Relaxed crystal structures

Ca2OsH7 (Fmm2), relaxed in r2SCAN:
{"group": "Fmm2", "cell": {"a": 7.43, "b": 7.679, "c": 7.273}, "sites": [["Ca", "8b", 0.25, 0.25, 0.25], ["Os", "4a", 0, 0, -0.0048], ["H", "4a", 0, 0, 0.2343], ["H", "8d", 0.2255, 0, 0.0472], ["H", "8d", 0.1141, 0, 0.7989], ["H", "8c", 0, 0.2259, -0.004]]}

CaTcH8 (I4mm), relaxed in r2SCAN:
{"group": "I4mm", "cell": {"a": 4.86, "c": 7.396}, "sites": [["Ca", "2a", 0, 0, 0.429], ["Tc", "2a", 0, 0, -0.0055], ["H", "8c", 0.1923, 0.1923, 0.1337], ["H", "8d", 0.3188, 0, 0.9067]]}

Ca2IrH6 (P-3m1), relaxed in r2SCAN:
{"group": "P-3m1", "cell": {"a": 4.947, "c": 4.557}, "sites": [["Ca", "2d", "1/3", "2/3", 0.2396], ["Ir", "1a", 0, 0, 0], ["H", "6i", 0.1621, 0.3242, 0.7813]]}
